Relaxed crystal structures

CrSb2S4Br (C2/m), relaxed in r2SCAN+rVV10:
{"group": "C2/m", "cell": {"a": 11.963, "b": 3.682, "c": 9.331, "beta": 117.26}, "sites": [["Cr", "2a", 0, 0, 0], ["Sb", "4i", 0.2104, 0, 0.7591], ["S", "4i", 0.1588, 0, 0.2813], ["S", "4i", 0.3886, 0, 0.0503], ["Br", "2d", 0, 0.5, 0.5]]}

CsCrBr3 (C2/c), relaxed in r2SCAN+rVV10:
{"group": "C2/c", "cell": {"a": 7.588, "b": 12.879, "c": 6.405, "beta": 87.9}, "sites": [["Cr", "4a", 0, 0, 0], ["Cs", "4e", 0, 0.6638, 0.25], ["Br", "4e", 0, 0.1568, 0.25], ["Br", "8f", 0.2474, 0.9151, 0.2814]]}

Cs2CrSnBr6 (P4/mmm), relaxed in r2SCAN+rVV10:
{"group": "P4/mmm", "cell": {"a": 5.582, "c": 10.916}, "sites": [["Cs", "2g", 0, 0, 0.2351], ["Cr", "1c", 0.5, 0.5, 0], ["Sn", "1d", 0.5, 0.5, 0.5], ["Br", "2e", 0, 0.5, 0.5], ["Br", "2f", 0, 0.5, 0], ["Br", "2h", 0.5, 0.5, 0.2335]]}

Ba2CrS2Br2 (I4/mmm), relaxed in r2SCAN+rVV10:
{"group": "I4/mmm", "cell": {"a": 4.779, "c": 17.162}, "sites": [["Cr", "2a", 0, 0, 0], ["S", "4c", 0, 0.5, 0], ["Ba", "4e", 0, 0, 0.3785], ["Br", "4e", 0, 0, 0.1837]]}

Ba2CrSe2Br2 (I4/mmm), relaxed in r2SCAN+rVV10:
{"group": "I4/mmm", "cell": {"a": 4.986, "c": 17.185}, "sites": [["Cr", "2a", 0, 0, 0], ["Se", "4c", 0, 0.5, 0], ["Ba", "4e", 0, 0, 0.3752], ["Br", "4e", 0, 0, 0.1838]]}

Pb2CrS2Br2 (I4/mmm), relaxed in r2SCAN+rVV10:
{"group": "I4/mmm", "cell": {"a": 4.716, "c": 16.001}, "sites": [["Cr", "2a", 0, 0, 0], ["S", "4c", 0, 0.5, 0], ["Pb", "4e", 0, 0, 0.3824], ["Br", "4e", 0, 0, 0.1834]]}

BaCrS2Br (P4/mmm), relaxed in r2SCAN+rVV10:
{"group": "P4/mmm", "cell": {"a": 4.779, "c": 5.08}, "sites": [["Cr", "1a", 0, 0, 0], ["S", "2f", 0, 0.5, 0], ["Br", "1b", 0, 0, 0.5], ["Ba", "1d", 0.5, 0.5, 0.5]]}

InCrBr3 (C2/c), relaxed in r2SCAN+rVV10:
{"group": "C2/c", "cell": {"a": 7.207, "b": 12.412, "c": 6.513, "beta": 84.93}, "sites": [["Cr", "4a", 0, 0, 0], ["In", "4e", 0, 0.6445, 0.25], ["Br", "4e", 0, 0.1591, 0.25], ["Br", "8f", 0.2627, 0.9171, 0.1788]]}
